Relaxed structures from a DFT study of AlMe2Cl adsorbed on bare ZrN(100)

They can include metastable forms and reference structures, such as a clean host or a free molecule. Learned potentials proposed many of the starting structures, and made any amorphous part.

A slab (AlC2ClH6N52Zr52), relaxed in r2SCAN+rVV10 with the first 52 atoms held:
114
Lattice="11.6696 0 0 0 11.6696 0 0 0 28" pbc="T T F"
N 0 0 5
Zr 2.244 0.449 5
N 4.488 0.898 5
Zr 6.732 1.347 5
N 8.977 1.795 5
Zr 11.221 2.244 5
N 1.795 2.693 5
Zr 4.04 3.142 5
N 6.284 3.591 5
Zr 8.528 4.04 5
N 10.772 4.488 5
Zr 1.347 4.937 5
N 3.591 5.386 5
Zr 5.835 5.835 5
N 8.079 6.284 5
Zr 10.323 6.732 5
N 0.898 7.181 5
Zr 3.142 7.63 5
N 5.386 8.079 5
Zr 7.63 8.528 5
N 9.874 8.977 5
Zr 0.449 9.425 5
N 2.693 9.874 5
Zr 4.937 10.323 5
N 7.181 10.772 5
Zr 9.425 11.221 5
Zr 0 0 7.289
N 2.244 0.449 7.289
Zr 4.488 0.898 7.289
N 6.732 1.347 7.289
Zr 8.977 1.795 7.289
N 11.221 2.244 7.289
Zr 1.795 2.693 7.289
N 4.04 3.142 7.289
Zr 6.284 3.591 7.289
N 8.528 4.04 7.289
Zr 10.772 4.488 7.289
N 1.347 4.937 7.289
Zr 3.591 5.386 7.289
N 5.835 5.835 7.289
Zr 8.079 6.284 7.289
N 10.323 6.732 7.289
Zr 0.898 7.181 7.289
N 3.142 7.63 7.289
Zr 5.386 8.079 7.289
N 7.63 8.528 7.289
Zr 9.874 8.977 7.289
N 0.449 9.425 7.289
Zr 2.693 9.874 7.289
N 4.937 10.323 7.289
Zr 7.181 10.772 7.289
N 9.425 11.221 7.289
N 0.001 0.006 9.595
Zr 2.236 0.436 9.584
N 4.483 0.893 9.611
Zr 6.733 1.349 9.575
N 8.977 1.791 9.607
Zr 11.221 2.23 9.575
N 1.795 2.691 9.608
Zr 4.046 3.138 9.575
N 6.284 3.589 9.605
Zr 8.522 4.039 9.575
N 10.772 4.487 9.607
Zr 1.349 4.942 9.579
N 3.591 5.389 9.605
Zr 5.836 5.829 9.576
N 8.081 6.284 9.605
Zr 10.322 6.744 9.576
N 0.896 7.184 9.598
Zr 3.137 7.637 9.578
N 5.389 8.079 9.607
Zr 7.643 8.528 9.588
N 9.874 8.982 9.609
N 2.693 9.873 9.608
Zr 4.924 10.321 9.587
N 7.183 10.771 9.612
Zr 9.439 11.215 9.583
Zr 0.447 9.437 9.651
Zr 11.654 0.087 11.825
Zr 4.487 0.903 11.774
Zr 8.964 1.794 11.77
Zr 1.803 2.706 11.772
Zr 6.284 3.587 11.774
Zr 10.767 4.478 11.767
Zr 3.6 5.385 11.768
Zr 8.082 6.274 11.77
Zr 0.907 7.112 11.763
Zr 5.398 8.072 11.772
Zr 9.823 8.959 11.808
Zr 2.751 9.87 11.813
Zr 7.172 10.774 11.775
N 2.256 0.463 11.882
N 6.732 1.349 11.913
N 11.214 2.265 11.888
N 4.046 3.14 11.913
N 8.522 4.038 11.911
N 1.349 4.933 11.918
N 5.837 5.825 11.911
N 10.32 6.717 11.887
N 3.153 7.614 11.887
N 7.628 8.52 11.926
N 4.943 10.321 11.925
N 9.409 11.227 11.882
N 0.448 9.435 12.043
Al 0.457 9.546 13.938
H 9.603 8.648 14.32
H 3.157 9.821 14.26
Cl 11.656 0.011 14.526
H 10.785 7.418 14.724
H 2.597 8.221 14.719
C 10.625 8.501 14.714
C 2.29 9.269 14.667
H 2.229 9.648 15.695
H 10.541 8.833 15.756

A slab (AlC2ClH6N52Zr52), relaxed in r2SCAN+rVV10 with the first 52 atoms held:
114
Lattice="11.6696 0 0 0 11.6696 0 0 0 28" pbc="T T F"
N 0 0 5
Zr 2.244 0.449 5
N 4.488 0.898 5
Zr 6.732 1.347 5
N 8.977 1.795 5
Zr 11.221 2.244 5
N 1.795 2.693 5
Zr 4.04 3.142 5
N 6.284 3.591 5
Zr 8.528 4.04 5
N 10.772 4.488 5
Zr 1.347 4.937 5
N 3.591 5.386 5
Zr 5.835 5.835 5
N 8.079 6.284 5
Zr 10.323 6.732 5
N 0.898 7.181 5
Zr 3.142 7.63 5
N 5.386 8.079 5
Zr 7.63 8.528 5
N 9.874 8.977 5
Zr 0.449 9.425 5
N 2.693 9.874 5
Zr 4.937 10.323 5
N 7.181 10.772 5
Zr 9.425 11.221 5
Zr 0 0 7.289
N 2.244 0.449 7.289
Zr 4.488 0.898 7.289
N 6.732 1.347 7.289
Zr 8.977 1.795 7.289
N 11.221 2.244 7.289
Zr 1.795 2.693 7.289
N 4.04 3.142 7.289
Zr 6.284 3.591 7.289
N 8.528 4.04 7.289
Zr 10.772 4.488 7.289
N 1.347 4.937 7.289
Zr 3.591 5.386 7.289
N 5.835 5.835 7.289
Zr 8.079 6.284 7.289
N 10.323 6.732 7.289
Zr 0.898 7.181 7.289
N 3.142 7.63 7.289
Zr 5.386 8.079 7.289
N 7.63 8.528 7.289
Zr 9.874 8.977 7.289
N 0.449 9.425 7.289
Zr 2.693 9.874 7.289
N 4.937 10.323 7.289
Zr 7.181 10.772 7.289
N 9.425 11.221 7.289
N 0.002 0.002 9.614
Zr 2.234 0.444 9.575
N 4.483 0.897 9.606
Zr 6.735 1.352 9.574
N 8.98 1.791 9.611
Zr 11.223 2.229 9.583
N 1.795 2.695 9.607
Zr 4.046 3.141 9.575
N 6.286 3.59 9.605
Zr 8.525 4.039 9.575
N 10.773 4.488 9.612
Zr 1.347 4.948 9.586
N 3.591 5.388 9.604
Zr 5.835 5.829 9.575
N 8.083 6.284 9.605
Zr 10.328 6.748 9.587
N 0.893 7.182 9.601
Zr 3.131 7.63 9.576
N 5.387 8.079 9.608
Zr 7.644 8.529 9.58
N 9.87 8.979 9.592
Zr 0.437 9.427 9.649
N 2.69 9.873 9.606
Zr 4.93 10.325 9.58
N 7.183 10.772 9.606
Zr 9.441 11.213 9.589
Zr 0.002 0.072 11.84
Zr 4.488 0.905 11.767
Zr 8.971 1.793 11.775
Zr 1.803 2.706 11.772
Zr 6.286 3.589 11.773
Zr 10.769 4.479 11.773
Zr 3.603 5.386 11.769
Zr 8.079 6.271 11.768
Zr 0.923 7.119 11.793
Zr 5.393 8.075 11.768
Zr 9.794 8.965 11.815
Zr 2.752 9.881 11.772
Zr 7.164 10.782 11.768
N 2.263 0.461 11.868
N 6.732 1.353 11.913
N 11.221 2.255 11.914
N 4.049 3.142 11.911
N 8.524 4.039 11.912
N 1.356 4.931 11.925
N 5.837 5.828 11.911
N 10.318 6.715 11.893
N 3.156 7.625 11.888
N 7.611 8.521 11.902
N 4.936 10.326 11.92
N 9.41 11.232 11.893
N 0.443 9.425 12.042
Al 0.154 9.307 13.912
H 8.987 9.115 14.083
H 1.401 6.998 14.374
C 9.962 8.814 14.495
Cl 0.369 11.43 14.593
H 9.904 7.741 14.701
H 2.467 8.339 14.728
C 1.416 8.035 14.753
H 9.976 9.33 15.464
H 1.129 7.938 15.807

A slab (AlC2ClH6N52Zr52), relaxed in r2SCAN+rVV10 with the first 52 atoms held:
114
Lattice="11.6696 0 0 0 11.6696 0 0 0 28" pbc="T T F"
N 0 0 5
Zr 2.244 0.449 5
N 4.488 0.898 5
Zr 6.732 1.347 5
N 8.977 1.795 5
Zr 11.221 2.244 5
N 1.795 2.693 5
Zr 4.04 3.142 5
N 6.284 3.591 5
Zr 8.528 4.04 5
N 10.772 4.488 5
Zr 1.347 4.937 5
N 3.591 5.386 5
Zr 5.835 5.835 5
N 8.079 6.284 5
Zr 10.323 6.732 5
N 0.898 7.181 5
Zr 3.142 7.63 5
N 5.386 8.079 5
Zr 7.63 8.528 5
N 9.874 8.977 5
Zr 0.449 9.425 5
N 2.693 9.874 5
Zr 4.937 10.323 5
N 7.181 10.772 5
Zr 9.425 11.221 5
Zr 0 0 7.289
N 2.244 0.449 7.289
Zr 4.488 0.898 7.289
N 6.732 1.347 7.289
Zr 8.977 1.795 7.289
N 11.221 2.244 7.289
Zr 1.795 2.693 7.289
N 4.04 3.142 7.289
Zr 6.284 3.591 7.289
N 8.528 4.04 7.289
Zr 10.772 4.488 7.289
N 1.347 4.937 7.289
Zr 3.591 5.386 7.289
N 5.835 5.835 7.289
Zr 8.079 6.284 7.289
N 10.323 6.732 7.289
Zr 0.898 7.181 7.289
N 3.142 7.63 7.289
Zr 5.386 8.079 7.289
N 7.63 8.528 7.289
Zr 9.874 8.977 7.289
N 0.449 9.425 7.289
Zr 2.693 9.874 7.289
N 4.937 10.323 7.289
Zr 7.181 10.772 7.289
N 9.425 11.221 7.289
Zr 2.245 0.437 9.578
N 4.486 0.897 9.604
Zr 6.733 1.353 9.575
N 8.977 1.79 9.606
Zr 11.219 2.238 9.579
N 1.796 2.693 9.608
Zr 4.046 3.141 9.574
N 6.285 3.593 9.604
Zr 8.523 4.043 9.575
N 10.772 4.491 9.606
Zr 1.346 4.95 9.579
N 3.591 5.389 9.603
Zr 5.836 5.832 9.575
N 8.084 6.288 9.612
Zr 10.33 6.748 9.587
N 0.894 7.176 9.593
Zr 3.127 7.636 9.59
N 5.386 8.079 9.611
Zr 7.645 8.53 9.584
N 9.874 8.979 9.618
Zr 0.45 9.414 9.648
N 2.692 9.87 9.601
Zr 4.925 10.323 9.587
N 7.179 10.772 9.607
Zr 9.43 11.211 9.573
N 0.001 11.666 9.606
Zr 11.66 0.06 11.771
Zr 4.488 0.91 11.769
Zr 8.97 1.796 11.767
Zr 1.8 2.701 11.768
Zr 6.286 3.593 11.772
Zr 10.765 4.472 11.769
Zr 3.607 5.383 11.765
Zr 8.081 6.279 11.775
Zr 0.918 7.099 11.814
Zr 5.395 8.075 11.774
Zr 9.803 8.984 11.839
Zr 2.754 9.897 11.802
Zr 7.168 10.78 11.771
N 2.248 0.463 11.889
N 6.732 1.356 11.911
N 11.218 2.244 11.92
N 4.047 3.142 11.911
N 8.522 4.041 11.912
N 1.354 4.917 11.901
N 5.838 5.83 11.912
N 10.312 6.718 11.888
N 3.16 7.623 11.9
N 7.621 8.529 11.918
N 4.944 10.332 11.926
N 9.413 11.242 11.862
N 0.449 9.418 12.035
Al 0.589 9.121 13.902
H 1.557 6.479 14.105
H 3.005 10.246 14.307
C 0.819 7.203 14.479
H 11.537 6.679 14.601
Cl 10.172 9.483 14.612
C 1.974 10.296 14.702
H 1.716 11.359 14.71
H 1.185 7.419 15.491
H 2.088 9.981 15.747

A slab (AlC2ClH6N52Zr52), relaxed in rev-vdW-DF2 with the first 52 atoms held:
114
Lattice="11.6754 0 0 0 11.6754 0 0 0 28.014" pbc="T T F"
N 0 0 5.003
Zr 2.245 0.449 5.003
N 4.49 0.898 5.003
Zr 6.735 1.348 5.003
N 8.982 1.796 5.003
Zr 11.227 2.245 5.003
N 1.796 2.694 5.003
Zr 4.042 3.144 5.003
N 6.287 3.593 5.003
Zr 8.532 4.042 5.003
N 10.777 4.49 5.003
Zr 1.348 4.939 5.003
N 3.593 5.389 5.003
Zr 5.838 5.838 5.003
N 8.083 6.287 5.003
Zr 10.328 6.735 5.003
N 0.898 7.185 5.003
Zr 3.144 7.634 5.003
N 5.389 8.083 5.003
Zr 7.634 8.532 5.003
N 9.879 8.982 5.003
Zr 0.449 9.43 5.003
N 2.694 9.879 5.003
Zr 4.939 10.328 5.003
N 7.185 10.777 5.003
Zr 9.43 11.227 5.003
Zr 0 0 7.293
N 2.245 0.449 7.293
Zr 4.49 0.898 7.293
N 6.735 1.348 7.293
Zr 8.982 1.796 7.293
N 11.227 2.245 7.293
Zr 1.796 2.694 7.293
N 4.042 3.144 7.293
Zr 6.287 3.593 7.293
N 8.532 4.042 7.293
Zr 10.777 4.49 7.293
N 1.348 4.939 7.293
Zr 3.593 5.389 7.293
N 5.838 5.838 7.293
Zr 8.083 6.287 7.293
N 10.328 6.735 7.293
Zr 0.898 7.185 7.293
N 3.144 7.634 7.293
Zr 5.389 8.083 7.293
N 7.634 8.532 7.293
Zr 9.879 8.982 7.293
N 0.449 9.43 7.293
Zr 2.694 9.879 7.293
N 4.939 10.328 7.293
Zr 7.185 10.777 7.293
N 9.43 11.227 7.293
N 0.001 0.002 9.616
Zr 2.235 0.444 9.578
N 4.486 0.897 9.613
Zr 6.739 1.352 9.576
N 8.984 1.792 9.617
Zr 11.228 2.231 9.584
N 1.796 2.696 9.613
Zr 4.047 3.143 9.578
N 6.289 3.592 9.611
Zr 8.53 4.041 9.577
N 10.778 4.49 9.618
Zr 1.347 4.948 9.586
N 3.593 5.39 9.611
Zr 5.838 5.833 9.577
N 8.086 6.287 9.611
Zr 10.332 6.75 9.589
N 0.894 7.185 9.607
Zr 3.134 7.634 9.578
N 5.39 8.083 9.614
Zr 7.646 8.533 9.581
N 9.874 8.982 9.595
Zr 0.436 9.433 9.649
N 2.692 9.878 9.611
Zr 4.934 10.33 9.58
N 7.187 10.778 9.612
Zr 9.445 11.219 9.592
Zr 0.002 0.069 11.845
Zr 4.49 0.905 11.775
Zr 8.975 1.794 11.781
Zr 1.804 2.706 11.778
Zr 6.29 3.591 11.78
Zr 10.773 4.482 11.78
Zr 3.605 5.388 11.775
Zr 8.083 6.274 11.774
Zr 0.923 7.125 11.795
Zr 5.395 8.079 11.775
Zr 9.804 8.97 11.818
Zr 2.75 9.886 11.777
Zr 7.169 10.787 11.775
N 2.264 0.461 11.872
N 6.736 1.353 11.913
N 11.227 2.255 11.913
N 4.05 3.144 11.912
N 8.529 4.04 11.913
N 1.356 4.934 11.924
N 5.84 5.831 11.912
N 10.323 6.72 11.898
N 3.156 7.629 11.891
N 7.616 8.526 11.902
N 4.939 10.331 11.919
N 9.415 11.237 11.897
N 0.445 9.429 12.041
Al 0.148 9.312 13.93
H 8.97 9.085 14.068
H 1.416 7.009 14.4
C 9.952 8.82 14.509
Cl 0.356 11.458 14.594
H 9.913 7.745 14.751
C 1.426 8.053 14.783
H 2.48 8.37 14.755
H 9.939 9.375 15.465
H 1.135 7.959 15.844

A slab (AlC2ClH6N52Zr52), relaxed in vdW-DF2 with the first 52 atoms held:
114
Lattice="11.9497 0 0 0 11.9497 0 0 0 28.672" pbc="T T F"
N 0 0 5.12
Zr 2.298 0.46 5.12
N 4.596 0.92 5.12
Zr 6.894 1.379 5.12
N 9.192 1.838 5.12
Zr 11.49 2.298 5.12
N 1.838 2.758 5.12
Zr 4.137 3.217 5.12
N 6.435 3.677 5.12
Zr 8.733 4.137 5.12
N 11.03 4.596 5.12
Zr 1.379 5.056 5.12
N 3.677 5.515 5.12
Zr 5.975 5.975 5.12
N 8.273 6.435 5.12
Zr 10.571 6.894 5.12
N 0.92 7.353 5.12
Zr 3.217 7.813 5.12
N 5.515 8.273 5.12
Zr 7.813 8.733 5.12
N 10.111 9.192 5.12
Zr 0.46 9.651 5.12
N 2.758 10.111 5.12
Zr 5.056 10.571 5.12
N 7.353 11.03 5.12
Zr 9.651 11.49 5.12
Zr 0 0 7.464
N 2.298 0.46 7.464
Zr 4.596 0.92 7.464
N 6.894 1.379 7.464
Zr 9.192 1.838 7.464
N 11.49 2.298 7.464
Zr 1.838 2.758 7.464
N 4.137 3.217 7.464
Zr 6.435 3.677 7.464
N 8.733 4.137 7.464
Zr 11.03 4.596 7.464
N 1.379 5.056 7.464
Zr 3.677 5.515 7.464
N 5.975 5.975 7.464
Zr 8.273 6.435 7.464
N 10.571 6.894 7.464
Zr 0.92 7.353 7.464
N 3.217 7.813 7.464
Zr 5.515 8.273 7.464
N 7.813 8.733 7.464
Zr 10.111 9.192 7.464
N 0.46 9.651 7.464
Zr 2.758 10.111 7.464
N 5.056 10.571 7.464
Zr 7.353 11.03 7.464
N 9.651 11.49 7.464
N 0.001 0.008 9.841
Zr 2.286 0.444 9.818
Zr 6.894 1.383 9.804
Zr 11.491 2.28 9.807
Zr 4.144 3.214 9.805
Zr 8.725 4.136 9.804
Zr 1.382 5.06 9.807
Zr 5.976 5.967 9.805
Zr 10.571 6.906 9.809
N 0.918 7.353 9.842
Zr 3.211 7.821 9.811
Zr 7.826 8.732 9.817
N 10.108 9.196 9.85
N 2.76 10.111 9.847
Zr 5.041 10.569 9.817
Zr 9.67 11.484 9.816
N 4.59 0.915 9.86
N 9.192 1.834 9.855
N 1.839 2.756 9.856
N 6.434 3.674 9.854
N 11.03 4.592 9.857
N 3.678 5.518 9.854
N 8.275 6.434 9.853
N 5.519 8.272 9.854
Zr 0.458 9.665 9.905
N 7.355 11.03 9.861
Zr 11.935 0.094 12.133
Zr 4.594 0.928 12.07
Zr 9.173 1.836 12.066
Zr 1.851 2.776 12.067
Zr 6.433 3.673 12.074
Zr 11.023 4.581 12.065
Zr 3.69 5.517 12.067
Zr 8.277 6.419 12.066
Zr 0.929 7.273 12.055
Zr 5.533 8.263 12.067
Zr 10.052 9.173 12.092
Zr 2.824 10.105 12.096
Zr 7.34 11.035 12.07
N 2.31 0.475 12.152
N 6.892 1.382 12.181
N 11.483 2.314 12.158
N 4.144 3.216 12.18
N 8.726 4.133 12.178
N 1.382 5.051 12.185
N 5.979 5.965 12.178
N 10.567 6.878 12.161
N 3.23 7.798 12.162
N 7.812 8.724 12.19
N 5.06 10.569 12.19
N 9.633 11.496 12.151
N 0.46 9.653 12.411
Al 0.474 9.744 14.345
H 9.904 8.88 14.728
H 3.163 10.023 14.656
Cl 11.936 0.002 14.881
C 2.312 9.484 15.109
H 11.063 7.637 15.177
H 2.614 8.434 15.17
C 10.909 8.721 15.16
H 2.274 9.877 16.132
H 10.809 9.057 16.2
